Relaxed structures from a DFT study of GeH4 adsorbed on Ge(100)-(2×1), with one Cl on each dimer atom

They can include metastable forms and reference structures, such as a clean host or a free molecule. Learned potentials proposed many of the starting structures, and made any amorphous part.

A slab (Cl8Ge57H20), relaxed in r2SCAN+rVV10 with the first 32 atoms held:
85
Lattice="11.3135 0 0 0 11.3135 0 0 0 28" pbc="T T F"
H 3.676 0.848 5.005
H 9.331 0.846 5
H 4.809 1.98 5.005
H 10.467 1.982 5
H 0.846 3.675 5
H 6.505 3.676 5.005
H 1.982 4.811 5
H 7.637 4.809 5.005
H 3.675 6.503 5
H 9.333 6.505 5.005
H 4.811 7.639 5
H 10.465 7.637 5.005
H 0.848 9.333 5.005
H 6.503 9.331 5
H 1.98 10.465 5.005
H 7.639 10.467 5
Ge 2.828 0 5.937
Ge 8.485 0 5.937
Ge 0 2.828 5.937
Ge 5.657 2.828 5.937
Ge 2.828 5.657 5.937
Ge 8.485 5.657 5.937
Ge 0 8.485 5.937
Ge 5.657 8.485 5.937
Ge 1.414 1.414 7.351
Ge 7.071 1.414 7.351
Ge 4.243 4.243 7.351
Ge 9.899 4.243 7.351
Ge 1.414 7.071 7.351
Ge 7.071 7.071 7.351
Ge 4.243 9.899 7.351
Ge 9.899 9.899 7.351
Ge 11.294 0.019 8.757
Ge 2.809 2.848 8.756
Ge 8.505 2.809 8.757
Ge 0.019 5.638 8.757
Ge 5.638 5.676 8.757
Ge 2.848 8.466 8.757
Ge 8.466 8.504 8.757
Ge 5.676 11.294 8.757
Ge 4.242 1.414 10.092
Ge 7.071 4.243 10.092
Ge 9.899 7.071 10.093
Ge 1.414 9.898 10.093
Ge 9.9 1.414 10.242
Ge 1.414 4.243 10.242
Ge 4.242 7.071 10.242
Ge 7.071 9.899 10.242
Ge 2.828 -0.001 11.466
Ge 5.656 2.828 11.464
Ge 8.485 5.657 11.467
Ge 0 8.485 11.468
Ge 8.486 -0.001 11.694
Ge 0.001 2.828 11.695
Ge 2.828 5.657 11.696
Ge 5.657 8.485 11.696
Ge 1.478 1.352 13.007
Ge 7.008 1.477 13.004
Ge 4.306 4.18 13.007
Ge 9.838 4.306 13.007
Ge 7.134 7.009 13.009
Ge 1.352 7.134 13.01
Ge 9.963 9.837 13.009
Ge 4.179 9.962 13.008
Ge 5.137 0.522 14.259
Ge 3.354 2.305 14.259
Ge 7.963 3.35 14.255
Ge 6.18 5.134 14.26
Ge 10.79 6.179 14.262
Ge 9.008 7.963 14.262
Ge 2.305 9.009 14.263
Ge 0.522 10.794 14.261
Cl 5.658 0.002 16.279
Cl 11.308 0.012 16.278
Cl 2.836 2.825 16.28
Cl 8.474 2.82 16.277
Cl 5.662 5.65 16.282
Cl 11.3 5.645 16.282
Cl 2.823 8.487 16.284
Cl 8.49 8.484 16.283
H 0.369 2.913 18.087
H 9.856 1.484 18.963
Ge 10.684 2.735 19.218
H 9.766 3.945 19.281
H 0.113 2.587 20.537

A slab (Cl8Ge57H20), relaxed in r2SCAN+rVV10 with the first 32 atoms held:
85
Lattice="11.3135 0 0 0 11.3135 0 0 0 28" pbc="T T F"
H 3.676 0.848 5.005
H 9.331 0.846 5
H 4.809 1.98 5.005
H 10.467 1.982 5
H 0.846 3.675 5
H 6.505 3.676 5.005
H 1.982 4.811 5
H 7.637 4.809 5.005
H 3.675 6.503 5
H 9.333 6.505 5.005
H 4.811 7.639 5
H 10.465 7.637 5.005
H 0.848 9.333 5.005
H 6.503 9.331 5
H 1.98 10.465 5.005
H 7.639 10.467 5
Ge 2.828 0 5.937
Ge 8.485 0 5.937
Ge 0 2.828 5.937
Ge 5.657 2.828 5.937
Ge 2.828 5.657 5.937
Ge 8.485 5.657 5.937
Ge 0 8.485 5.937
Ge 5.657 8.485 5.937
Ge 1.414 1.414 7.351
Ge 7.071 1.414 7.351
Ge 4.243 4.243 7.351
Ge 9.899 4.243 7.351
Ge 1.414 7.071 7.351
Ge 7.071 7.071 7.351
Ge 4.243 9.899 7.351
Ge 9.899 9.899 7.351
Ge 11.294 0.019 8.757
Ge 2.809 2.848 8.757
Ge 8.504 2.809 8.757
Ge 0.019 5.637 8.757
Ge 5.638 5.676 8.758
Ge 2.848 8.466 8.757
Ge 8.466 8.505 8.758
Ge 5.676 11.295 8.758
Ge 4.243 1.416 10.093
Ge 7.071 4.243 10.094
Ge 9.899 7.071 10.092
Ge 1.415 9.9 10.092
Ge 9.899 1.415 10.242
Ge 1.414 4.243 10.242
Ge 4.243 7.071 10.242
Ge 7.071 9.9 10.242
Ge 2.828 0.002 11.466
Ge 5.657 2.83 11.469
Ge 8.486 5.656 11.467
Ge 0 8.486 11.465
Ge 8.485 0.002 11.696
Ge 0 2.829 11.697
Ge 2.829 5.657 11.696
Ge 5.657 8.486 11.695
Ge 1.477 1.353 13.009
Ge 7.008 1.478 13.011
Ge 4.306 4.181 13.011
Ge 9.836 4.306 13.011
Ge 7.135 7.009 13.006
Ge 1.351 7.135 13.006
Ge 9.963 9.837 13.006
Ge 4.179 9.964 13.006
Ge 5.133 0.522 14.262
Ge 3.351 2.307 14.263
Ge 7.961 3.354 14.265
Ge 6.178 5.139 14.263
Ge 10.792 6.18 14.261
Ge 9.009 7.963 14.257
Ge 2.306 9.009 14.257
Ge 0.522 10.792 14.26
Cl 2.831 2.829 16.284
Cl 8.478 2.831 16.286
Cl 5.658 5.682 16.279
Cl 11.312 5.664 16.283
Cl 2.825 8.485 16.279
Cl 8.487 8.485 16.277
Cl 0.003 11.311 16.282
Cl 5.644 11.303 16.282
H 6.167 8.757 18.292
H 4.312 7.226 18.903
H 4.045 9.678 19.194
Ge 5.026 8.519 19.269
H 5.58 8.408 20.681

A slab (Cl8Ge57H20), relaxed in r2SCAN+rVV10 with the first 32 atoms held:
85
Lattice="11.3135 0 0 0 11.3135 0 0 0 28" pbc="T T F"
H 3.676 0.848 5.005
H 9.331 0.846 5
H 4.809 1.98 5.005
H 10.467 1.982 5
H 0.846 3.675 5
H 6.505 3.676 5.005
H 1.982 4.811 5
H 7.637 4.809 5.005
H 3.675 6.503 5
H 9.333 6.505 5.005
H 4.811 7.639 5
H 10.465 7.637 5.005
H 0.848 9.333 5.005
H 6.503 9.331 5
H 1.98 10.465 5.005
H 7.639 10.467 5
Ge 2.828 0 5.937
Ge 8.485 0 5.937
Ge 0 2.828 5.937
Ge 5.657 2.828 5.937
Ge 2.828 5.657 5.937
Ge 8.485 5.657 5.937
Ge 0 8.485 5.937
Ge 5.657 8.485 5.937
Ge 1.414 1.414 7.351
Ge 7.071 1.414 7.351
Ge 4.243 4.243 7.351
Ge 9.899 4.243 7.351
Ge 1.414 7.071 7.351
Ge 7.071 7.071 7.351
Ge 4.243 9.899 7.351
Ge 9.899 9.899 7.351
Ge 11.294 0.019 8.757
Ge 2.809 2.848 8.757
Ge 8.504 2.809 8.757
Ge 0.019 5.637 8.757
Ge 5.638 5.676 8.758
Ge 2.848 8.466 8.757
Ge 8.466 8.504 8.758
Ge 5.676 11.294 8.757
Ge 4.242 1.413 10.093
Ge 7.071 4.242 10.094
Ge 9.899 7.07 10.093
Ge 1.414 9.899 10.093
Ge 9.899 1.414 10.242
Ge 1.414 4.242 10.242
Ge 4.243 7.071 10.242
Ge 7.071 9.899 10.243
Ge 2.828 0 11.467
Ge 5.657 2.827 11.467
Ge 8.485 5.656 11.467
Ge 0 8.485 11.466
Ge 8.485 0 11.696
Ge 0 2.828 11.696
Ge 2.829 5.657 11.695
Ge 5.657 8.485 11.696
Ge 1.477 1.352 13.009
Ge 7.008 1.477 13.01
Ge 4.306 4.18 13.007
Ge 9.836 4.305 13.01
Ge 7.135 7.008 13.008
Ge 1.351 7.134 13.007
Ge 9.962 9.836 13.007
Ge 4.18 9.963 13.009
Ge 5.133 0.523 14.263
Ge 3.35 2.308 14.262
Ge 7.962 3.352 14.263
Ge 6.178 5.135 14.261
Ge 10.793 6.179 14.261
Ge 9.009 7.962 14.26
Ge 2.305 9.008 14.259
Ge 0.522 10.791 14.261
Cl 2.831 2.829 16.282
Cl 8.478 2.831 16.285
Cl 0 5.66 16.282
Cl 5.649 5.66 16.278
Cl 2.815 8.478 16.282
Cl 8.487 8.481 16.28
Cl 0.001 11.31 16.282
Cl 5.644 11.308 16.283
H 5.93 8.579 17.982
H 4.195 7.06 18.894
Ge 5.091 8.249 19.206
H 4.23 9.449 19.569
H 6.004 7.902 20.372

A slab (Cl8Ge57H20), relaxed in r2SCAN+rVV10 with the first 32 atoms held:
85
Lattice="11.3135 0 0 0 11.3135 0 0 0 28" pbc="T T F"
H 3.676 0.848 5.005
H 9.331 0.846 5
H 4.809 1.98 5.005
H 10.467 1.982 5
H 0.846 3.675 5
H 6.505 3.676 5.005
H 1.982 4.811 5
H 7.637 4.809 5.005
H 3.675 6.503 5
H 9.333 6.505 5.005
H 4.811 7.639 5
H 10.465 7.637 5.005
H 0.848 9.333 5.005
H 6.503 9.331 5
H 1.98 10.465 5.005
H 7.639 10.467 5
Ge 2.828 0 5.937
Ge 8.485 0 5.937
Ge 0 2.828 5.937
Ge 5.657 2.828 5.937
Ge 2.828 5.657 5.937
Ge 8.485 5.657 5.937
Ge 0 8.485 5.937
Ge 5.657 8.485 5.937
Ge 1.414 1.414 7.351
Ge 7.071 1.414 7.351
Ge 4.243 4.243 7.351
Ge 9.899 4.243 7.351
Ge 1.414 7.071 7.351
Ge 7.071 7.071 7.351
Ge 4.243 9.899 7.351
Ge 9.899 9.899 7.351
Ge 11.294 0.019 8.757
Ge 2.809 2.848 8.757
Ge 8.504 2.809 8.757
Ge 0.019 5.637 8.757
Ge 5.638 5.676 8.758
Ge 2.848 8.466 8.757
Ge 8.466 8.504 8.758
Ge 5.676 11.294 8.757
Ge 4.243 1.414 10.093
Ge 7.071 4.243 10.093
Ge 9.899 7.07 10.093
Ge 1.415 9.899 10.093
Ge 9.9 1.414 10.242
Ge 1.414 4.243 10.242
Ge 4.243 7.071 10.243
Ge 7.07 9.899 10.242
Ge 2.829 -0.001 11.467
Ge 5.657 2.829 11.466
Ge 8.485 5.657 11.467
Ge 0 8.484 11.466
Ge 8.485 0 11.695
Ge 0 2.829 11.696
Ge 2.829 5.657 11.697
Ge 5.657 8.485 11.697
Ge 1.478 1.352 13.007
Ge 7.008 1.478 13.007
Ge 4.306 4.179 13.009
Ge 9.837 4.306 13.009
Ge 7.135 7.008 13.009
Ge 1.351 7.134 13.009
Ge 9.961 9.835 13.006
Ge 4.18 9.962 13.01
Ge 5.136 0.523 14.262
Ge 3.351 2.305 14.263
Ge 7.963 3.35 14.262
Ge 6.179 5.134 14.262
Ge 10.792 6.179 14.262
Ge 9.008 7.963 14.262
Ge 2.304 9.008 14.263
Ge 0.521 10.792 14.256
Cl 5.673 -0.001 16.277
Cl 11.3 0.003 16.273
Cl 2.823 2.827 16.282
Cl 8.485 2.829 16.282
Cl 0 5.658 16.283
Cl 5.656 5.655 16.282
Cl 2.816 8.488 16.285
Cl 8.49 8.484 16.283
H 3.104 11.306 18.141
H 1.244 1.285 19.157
Ge 2.129 0.057 19.304
H 1.264 10.12 19.313
H 2.901 0.147 20.612
